Relaxed structures from a DFT study of Ru(EtCp)2 adsorbed on bare bixbyite Y2O3(111)

They can include metastable forms and reference structures, such as a clean host or a free molecule. Learned potentials proposed many of the starting structures, and made any amorphous part.

A slab (C14H18O72RuY48), relaxed in r2SCAN+rVV10 with the first 40 atoms held:
153
Lattice="14.9658 0 0 -7.4829 12.9608 0 0 0 32" pbc="T T F"
O -0.028 6.558 5
O -1.793 9.699 5
O 1.81 9.658 5.001
O 3.585 6.307 5.317
O -3.818 6.697 5.316
O 0.222 12.912 5.317
O 9.199 3.11 5.449
O 7.665 6.412 5.45
O 10.955 0.029 5.457
O 5.573 3.434 5.451
O 2.027 3.454 5.459
O 9.457 9.473 5.458
Y 7.277 2.026 5.811
Y 9.565 5.29 5.811
Y 5.596 5.64 5.811
Y -0.003 8.639 5.75
Y -1.866 5.791 5.893
Y 3.393 8.45 5.894
Y -1.538 11.675 5.894
Y 11.103 2.109 6.04
Y 3.754 2.286 6.041
Y 1.62 5.535 6.039
Y 7.582 8.562 6.041
Y -3.504 8.785 6.039
Y 1.873 11.597 6.039
Y 0.318 2.337 6.259
Y -5.621 11.512 6.259
Y 5.294 12.068 6.259
O 1.976 0.774 6.368
O 13.301 1.325 6.368
O 7.161 10.857 6.368
O 5.379 0.816 6.641
O 11.563 4.25 6.64
O 5.496 7.889 6.642
O -0.355 4.382 6.806
O 3.86 10.463 6.805
O -3.515 11.072 6.805
O -1.696 7.598 7.076
O 1.743 7.694 7.076
O -0.058 10.624 7.076
O 7.548 2.286 7.976
O 5.675 5.274 7.979
O 9.205 5.403 7.976
O 10.998 1.899 8.212
O 3.626 2.484 8.216
O 7.818 8.573 8.213
O 0.288 2.112 8.442
O 2.004 5.131 8.364
O -4.053 8.652 8.356
O -5.805 11.651 8.437
O 2.035 12.133 8.355
O 5.505 12.157 8.44
Y 2.136 0.877 8.834
Y 5.583 1.333 8.816
Y 13.132 1.41 8.843
Y 11.011 4.159 8.806
Y 5.85 7.455 8.807
Y 7.17 10.67 8.828
Y -0.004 4.322 9.021
Y 7.477 4.319 9.012
Y -3.746 10.798 9.013
Y 3.733 10.794 9.018
Y 9.105 1.179 9.215
Y 3.945 4.477 9.226
Y 1.826 7.239 9.207
Y 9.381 7.297 9.223
Y -2.144 7.759 9.198
Y 0.308 10.93 9.208
O -0.292 6.531 9.603
O 1.981 9.444 9.611
O -1.695 9.945 9.579
O -2.016 3.511 9.687
O 5.45 9.462 9.675
O -3.443 12.943 9.679
O 7.147 0.067 9.832
O 11.331 6.149 9.817
O 3.964 6.742 9.824
O 5.755 3.236 10.059
O 9.278 3.372 10.05
O 7.404 6.356 10.057
O 13.209 0.946 10.973
O 1.692 1.041 10.963
O 7.539 10.976 10.956
O 0.344 4.258 11.239
O -3.974 10.531 11.228
O 3.634 11.133 11.226
O 9.48 0.765 11.363
O 3.398 4.386 11.398
O 9.581 7.82 11.393
O 0.297 10.732 11.609
O 1.659 7.325 11.693
O -1.994 7.86 11.652
Y -0.324 6.308 11.783
Y 2.185 9.559 11.816
Y -1.863 10.082 11.756
Y 7.422 0.05 12.029
Y -1.631 3.102 12.005
Y 11.205 6.35 11.986
Y 3.855 6.532 11.993
Y 5.613 9.996 11.977
Y -3.977 12.814 11.993
Y 11.544 0.178 12.15
Y 1.86 2.847 12.141
Y 9.02 9.925 12.136
Y 9.362 2.996 12.211
Y 5.401 3.343 12.223
Y 7.682 6.609 12.222
Y 14.963 0 12.282
O 7.303 2.217 12.605
O -2.033 5.188 12.595
O 9.385 5.204 12.591
O 5.76 5.524 12.596
O 4.019 8.61 12.592
O -1.971 12.123 12.587
O 3.812 1.941 12.732
O 11.368 2.326 12.749
O 7.261 8.687 12.724
O 0.022 2.079 13.044
O -5.691 11.899 13.039
O 5.678 11.928 13.047
H 0.049 8.402 13.885
H -1.363 10.522 14.322
H 3.93 11.479 14.383
C 2.853 11.541 14.526
H 9.936 0.795 14.587
C 2.07 12.742 14.626
H 2.273 9.391 14.695
C 1.957 10.428 14.681
C 0.699 12.361 14.848
H -1.344 8.063 14.924
C -0.408 8.619 14.859
C 0.624 10.926 14.889
H 7.347 0.077 14.982
C -0.629 10.116 15.035
H 0.268 8.232 15.625
H -1.081 10.302 16.013
Ru 1.937 11.64 16.485
H -1.323 12.079 17.448
H 4.421 11.043 17.88
H 10.99 0.616 17.988
C 3.401 11.343 18.068
C 2.917 12.684 18.124
H -0.41 9.809 18.224
H 2.329 9.39 18.296
C 2.291 10.47 18.282
C 1.511 12.634 18.372
H 8.341 0.528 18.458
C 1.113 11.261 18.475
C -1.376 11.728 18.48
H -2.353 11.271 18.637
C -0.256 10.739 18.782
H -1.314 12.603 19.13
H -0.296 10.46 19.841

A slab (C14H18O72RuY48), relaxed in r2SCAN+rVV10 with the first 40 atoms held:
153
Lattice="14.9658 0 0 -7.4829 12.9608 0 0 0 32" pbc="T T F"
O -0.028 6.558 5
O -1.793 9.699 5
O 1.81 9.658 5.001
O 3.585 6.307 5.317
O -3.818 6.697 5.316
O 0.222 12.912 5.317
O 9.199 3.11 5.449
O 7.665 6.412 5.45
O 10.955 0.029 5.457
O 5.573 3.434 5.451
O 2.027 3.454 5.459
O 9.457 9.473 5.458
Y 7.277 2.026 5.811
Y 9.565 5.29 5.811
Y 5.596 5.64 5.811
Y -0.003 8.639 5.75
Y -1.866 5.791 5.893
Y 3.393 8.45 5.894
Y -1.538 11.675 5.894
Y 11.103 2.109 6.04
Y 3.754 2.286 6.041
Y 1.62 5.535 6.039
Y 7.582 8.562 6.041
Y -3.504 8.785 6.039
Y 1.873 11.597 6.039
Y 0.318 2.337 6.259
Y -5.621 11.512 6.259
Y 5.294 12.068 6.259
O 1.976 0.774 6.368
O 13.301 1.325 6.368
O 7.161 10.857 6.368
O 5.379 0.816 6.641
O 11.563 4.25 6.64
O 5.496 7.889 6.642
O -0.355 4.382 6.806
O 3.86 10.463 6.805
O -3.515 11.072 6.805
O -1.696 7.598 7.076
O 1.743 7.694 7.076
O -0.058 10.624 7.076
O 7.555 2.277 7.979
O 5.678 5.27 7.976
O 9.206 5.392 7.975
O 10.995 1.898 8.216
O 3.626 2.484 8.213
O 7.816 8.575 8.212
O 0.289 2.109 8.438
O 2.009 5.125 8.357
O -4.047 8.657 8.355
O -5.803 11.649 8.44
O 2.03 12.133 8.363
O 5.504 12.155 8.441
Y 2.134 0.875 8.828
Y 5.578 1.339 8.807
Y 13.133 1.411 8.833
Y 11.014 4.168 8.816
Y 5.85 7.456 8.806
Y 7.172 10.667 8.839
Y -0.003 4.321 9.015
Y 7.48 4.316 9.011
Y -3.733 10.796 9.018
Y 3.736 10.798 9.018
Y 9.11 1.179 9.227
Y 3.948 4.477 9.222
Y 1.823 7.225 9.2
Y 9.387 7.295 9.213
Y -2.141 7.76 9.21
Y 0.293 10.924 9.206
O -0.291 6.52 9.582
O 1.967 9.447 9.598
O -1.689 9.951 9.618
O -2.011 3.505 9.678
O 5.445 9.461 9.686
O -3.441 12.951 9.674
O 7.139 0.062 9.826
O 11.327 6.156 9.835
O 3.968 6.739 9.818
O 7.399 6.348 10.048
O 5.753 3.234 10.057
O 9.279 3.366 10.061
O 13.216 0.942 10.963
O 1.685 1.039 10.958
O 7.534 10.97 10.97
O 0.341 4.253 11.233
O -3.979 10.542 11.221
O 3.621 11.131 11.235
O 9.462 0.749 11.399
O 3.394 4.387 11.393
O 9.553 7.826 11.357
O 1.665 7.313 11.641
O -1.971 7.85 11.621
O 0.305 10.734 11.702
Y -0.329 6.304 11.771
Y 2.179 9.53 11.774
Y -1.892 10.07 11.826
Y 7.375 0.073 11.995
Y -1.633 3.105 11.989
Y 11.205 6.405 12.032
Y 3.852 6.53 11.986
Y 5.606 9.997 12.004
Y -3.984 12.825 11.973
Y 11.565 0.186 12.141
Y 1.854 2.849 12.136
Y 9.03 9.91 12.132
Y 9.365 3.007 12.225
Y 5.394 3.35 12.221
Y 7.679 6.609 12.208
Y 7.482 12.956 12.286
O 7.296 2.228 12.596
O -2.049 5.181 12.578
O 9.385 5.22 12.611
O 5.756 5.527 12.59
O 4 8.608 12.593
O -1.99 12.137 12.594
O 3.806 1.946 12.723
O 11.372 2.328 12.732
O 7.266 8.683 12.748
O 0.019 2.08 13.042
O -5.683 11.901 13.046
O 5.667 11.939 13.046
H 0.304 7.574 14.023
H -4.171 10.542 14.112
H -0.552 6.011 14.332
H 9.586 8.093 14.298
C -3.701 9.603 14.397
C -4.338 8.315 14.5
C 0 6.844 14.784
C -2.348 9.45 14.86
H -1.628 10.255 14.939
C -3.377 7.384 15.031
H -3.553 6.335 15.229
H 0.915 6.452 15.233
C -2.149 8.087 15.272
C -0.887 7.513 15.835
H -0.331 8.311 16.335
Ru -3.74 8.986 16.464
H -1.139 6.778 16.602
H 8.491 9.433 17.35
H -4.805 11.543 17.34
C 9.505 9.439 17.718
C -4.577 10.558 17.716
H -2.727 6.123 18.126
C -4.758 8.324 18.27
C -3.33 10.129 18.266
H 9.807 7.33 18.398
H -2.452 10.744 18.397
C -3.433 8.745 18.618
H -1.4 8.195 18.855
C -2.594 6.422 19.168
C -2.371 7.924 19.281
H -1.747 5.871 19.578
H -3.485 6.112 19.716
H -2.322 8.204 20.34

A slab (C14H18O72RuY48), relaxed in r2SCAN+rVV10 with the first 40 atoms held:
153
Lattice="14.9658 0 0 -7.4829 12.9608 0 0 0 32" pbc="T T F"
O -0.028 6.558 5
O -1.793 9.699 5
O 1.81 9.658 5.001
O 3.585 6.307 5.317
O -3.818 6.697 5.316
O 0.222 12.912 5.317
O 9.199 3.11 5.449
O 7.665 6.412 5.45
O 10.955 0.029 5.457
O 5.573 3.434 5.451
O 2.027 3.454 5.459
O 9.457 9.473 5.458
Y 7.277 2.026 5.811
Y 9.565 5.29 5.811
Y 5.596 5.64 5.811
Y -0.003 8.639 5.75
Y -1.866 5.791 5.893
Y 3.393 8.45 5.894
Y -1.538 11.675 5.894
Y 11.103 2.109 6.04
Y 3.754 2.286 6.041
Y 1.62 5.535 6.039
Y 7.582 8.562 6.041
Y -3.504 8.785 6.039
Y 1.873 11.597 6.039
Y 0.318 2.337 6.259
Y -5.621 11.512 6.259
Y 5.294 12.068 6.259
O 1.976 0.774 6.368
O 13.301 1.325 6.368
O 7.161 10.857 6.368
O 5.379 0.816 6.641
O 11.563 4.25 6.64
O 5.496 7.889 6.642
O -0.355 4.382 6.806
O 3.86 10.463 6.805
O -3.515 11.072 6.805
O -1.696 7.598 7.076
O 1.743 7.694 7.076
O -0.058 10.624 7.076
O 7.555 2.279 7.978
O 5.685 5.274 7.976
O 9.208 5.402 7.979
O 10.994 1.898 8.213
O 3.626 2.48 8.213
O 7.818 8.574 8.216
O 0.288 2.11 8.44
O 2.004 5.125 8.356
O -4.047 8.654 8.363
O -5.803 11.651 8.442
O 2.032 12.138 8.356
O 5.506 12.158 8.438
Y 2.134 0.879 8.845
Y 5.576 1.337 8.807
Y 13.134 1.412 8.83
Y 11.01 4.16 8.807
Y 5.844 7.453 8.814
Y 7.17 10.667 8.834
Y -0.005 4.324 9.018
Y 7.48 4.319 9.013
Y -3.744 10.798 9.02
Y 3.739 10.801 9.013
Y 9.108 1.181 9.225
Y 3.948 4.479 9.217
Y 1.828 7.224 9.207
Y 9.382 7.3 9.225
Y -2.134 7.755 9.206
Y 0.306 10.929 9.197
O -0.3 6.517 9.607
O 1.975 9.453 9.58
O -1.686 9.946 9.602
O -2.017 3.507 9.678
O 5.443 9.464 9.681
O -3.44 12.945 9.686
O 7.139 0.062 9.822
O 11.333 6.15 9.822
O 3.969 6.731 9.829
O 5.759 3.233 10.052
O 9.281 3.364 10.058
O 7.406 6.353 10.059
O 13.214 0.942 10.958
O 1.693 1.047 10.974
O 7.533 10.971 10.963
O 0.337 4.249 11.231
O -3.976 10.527 11.236
O 3.621 11.132 11.229
O 9.46 0.746 11.396
O 3.401 4.368 11.368
O 9.578 7.819 11.397
O 1.667 7.326 11.586
O -1.978 7.854 11.673
O 0.315 10.738 11.672
Y -0.301 6.291 11.805
Y 2.183 9.527 11.758
Y -1.869 10.079 11.78
Y 7.375 0.072 11.993
Y -1.632 3.099 11.986
Y 11.206 6.35 11.989
Y 3.818 6.505 12.022
Y 5.598 9.994 11.996
Y -3.988 12.819 12.003
Y 11.565 0.184 12.138
Y 9.013 9.921 12.142
Y 1.859 2.875 12.161
Y 9.36 2.996 12.223
Y 5.389 3.345 12.213
Y 7.675 6.606 12.223
Y 14.963 0.001 12.281
O 7.291 2.222 12.593
O -2.038 5.18 12.604
O 9.383 5.204 12.596
O 5.751 5.52 12.604
O 3.994 8.604 12.598
O -1.982 12.119 12.591
O 3.808 1.945 12.745
O 11.371 2.327 12.726
O 7.253 8.683 12.73
O 0.005 2.075 13.047
O -5.699 11.897 13.045
O 5.664 11.937 13.039
H 0.327 8.322 13.632
H -1.668 7.141 14.579
C 1.647 4.385 14.74
H -0.487 5.061 14.658
C 0.562 5.323 14.695
C 1.114 6.655 14.718
C 0.349 7.945 14.671
H 1.523 3.31 14.811
H 3.873 4.714 14.832
C 2.876 5.125 14.772
C 2.547 6.525 14.76
H 3.251 7.349 14.771
C -1.083 7.839 15.184
H 0.902 8.7 15.239
H -1.578 8.813 15.159
H -1.093 7.476 16.212
Ru 1.699 5.61 16.532
H 2.639 8.865 16.873
H 0.292 8.523 17.835
C 2.358 9.152 17.889
H 2.087 10.208 17.888
H 0.614 3.565 18.304
C 1.103 4.526 18.328
C 0.457 5.798 18.309
H -0.61 5.963 18.283
C 1.456 6.825 18.336
H 3.277 3.994 18.374
C 2.511 4.754 18.364
C 2.728 6.165 18.367
H 3.691 6.652 18.379
C 1.203 8.299 18.398
H 3.243 9.041 18.517
H 0.984 8.57 19.438

A slab (C14H18O72RuY48), relaxed in r2SCAN+rVV10 with the first 40 atoms held:
153
Lattice="14.9658 0 0 -7.4829 12.9608 0 0 0 32" pbc="T T F"
O -0.028 6.558 5
O -1.793 9.699 5
O 1.81 9.658 5.001
O 3.585 6.307 5.317
O -3.818 6.697 5.316
O 0.222 12.912 5.317
O 9.199 3.11 5.449
O 7.665 6.412 5.45
O 10.955 0.029 5.457
O 5.573 3.434 5.451
O 2.027 3.454 5.459
O 9.457 9.473 5.458
Y 7.277 2.026 5.811
Y 9.565 5.29 5.811
Y 5.596 5.64 5.811
Y -0.003 8.639 5.75
Y -1.866 5.791 5.893
Y 3.393 8.45 5.894
Y -1.538 11.675 5.894
Y 11.103 2.109 6.04
Y 3.754 2.286 6.041
Y 1.62 5.535 6.039
Y 7.582 8.562 6.041
Y -3.504 8.785 6.039
Y 1.873 11.597 6.039
Y 0.318 2.337 6.259
Y -5.621 11.512 6.259
Y 5.294 12.068 6.259
O 1.976 0.774 6.368
O 13.301 1.325 6.368
O 7.161 10.857 6.368
O 5.379 0.816 6.641
O 11.563 4.25 6.64
O 5.496 7.889 6.642
O -0.355 4.382 6.806
O 3.86 10.463 6.805
O -3.515 11.072 6.805
O -1.696 7.598 7.076
O 1.743 7.694 7.076
O -0.058 10.624 7.076
O 7.556 2.279 7.977
O 5.687 5.275 7.975
O 9.21 5.404 7.978
O 10.994 1.897 8.212
O 3.626 2.479 8.212
O 7.819 8.574 8.216
O 0.289 2.11 8.439
O 2.004 5.127 8.354
O -4.045 8.655 8.363
O -5.801 11.65 8.442
O 2.033 12.136 8.357
O 5.506 12.157 8.438
Y 2.135 0.878 8.84
Y 5.577 1.336 8.807
Y 13.135 1.411 8.828
Y 11.01 4.161 8.806
Y 5.843 7.454 8.816
Y 7.172 10.668 8.835
Y -0.007 4.329 9.016
Y 7.481 4.319 9.011
Y -3.744 10.798 9.021
Y 3.738 10.799 9.015
Y 9.109 1.18 9.223
Y 3.95 4.48 9.211
Y 1.827 7.224 9.208
Y 9.384 7.301 9.226
Y -2.13 7.754 9.207
Y 0.307 10.927 9.199
O -0.298 6.522 9.609
O 1.975 9.451 9.586
O -1.685 9.944 9.605
O -2.019 3.505 9.673
O 5.447 9.466 9.68
O -3.44 12.946 9.687
O 7.141 0.061 9.822
O 11.335 6.152 9.824
O 3.966 6.729 9.834
O 5.762 3.231 10.047
O 9.281 3.364 10.057
O 7.408 6.354 10.055
O 13.218 0.939 10.958
O 1.692 1.041 10.972
O 7.536 10.972 10.967
O 0.336 4.242 11.217
O -3.977 10.53 11.239
O 3.622 11.13 11.231
O 9.462 0.746 11.394
O 3.403 4.358 11.356
O 9.577 7.822 11.398
O 1.666 7.328 11.598
O -1.975 7.858 11.696
O 0.316 10.739 11.675
Y -0.298 6.288 11.819
Y 2.182 9.52 11.767
Y -1.867 10.082 11.782
Y 7.378 0.071 11.992
Y -1.638 3.099 11.972
Y 11.209 6.351 11.993
Y 3.802 6.496 12.028
Y 5.6 9.995 11.992
Y -3.987 12.819 12.005
Y 11.565 0.182 12.136
Y 1.862 2.869 12.136
Y 9.013 9.922 12.148
Y 9.361 2.997 12.221
Y 5.394 3.345 12.207
Y 7.675 6.606 12.218
Y -0.002 0.003 12.287
O 7.293 2.222 12.591
O -2.039 5.17 12.586
O 9.382 5.205 12.593
O 5.751 5.515 12.588
O 4.006 8.597 12.575
O -1.982 12.125 12.589
O 11.371 2.325 12.721
O 7.252 8.682 12.74
O 3.804 1.951 12.754
O 0.011 2.091 13.049
O 5.666 11.939 13.041
O -5.698 11.901 13.052
H 0.418 4.15 14.072
C 1.018 5.015 14.346
H 3.127 4.209 14.446
C 2.446 5.048 14.548
H 4.722 7.189 14.504
C 0.508 6.317 14.691
H -0.541 6.591 14.692
C 2.817 6.358 15.037
C 1.61 7.129 15.111
H 1.505 2.18 15.396
C 4.203 6.81 15.394
H 1.545 8.153 15.449
H 4.772 5.939 15.731
H 2.362 0.744 15.95
H 3.772 8.826 16.058
C 1.757 1.589 16.279
Ru 1.43 5.382 16.42
C 4.231 7.913 16.442
H 0.82 1.19 16.672
H 5.26 8.159 16.706
H 3.491 2.685 16.96
H -0.363 3.257 17.25
C 2.494 2.42 17.324
H 3.697 7.611 17.346
C 1.784 3.677 17.726
C 0.377 3.931 17.653
H 2.654 1.813 18.225
C 0.123 5.241 18.162
H -0.842 5.718 18.23
C 2.392 4.848 18.29
H 3.449 4.974 18.476
C 1.371 5.809 18.56
H 1.515 6.789 18.988
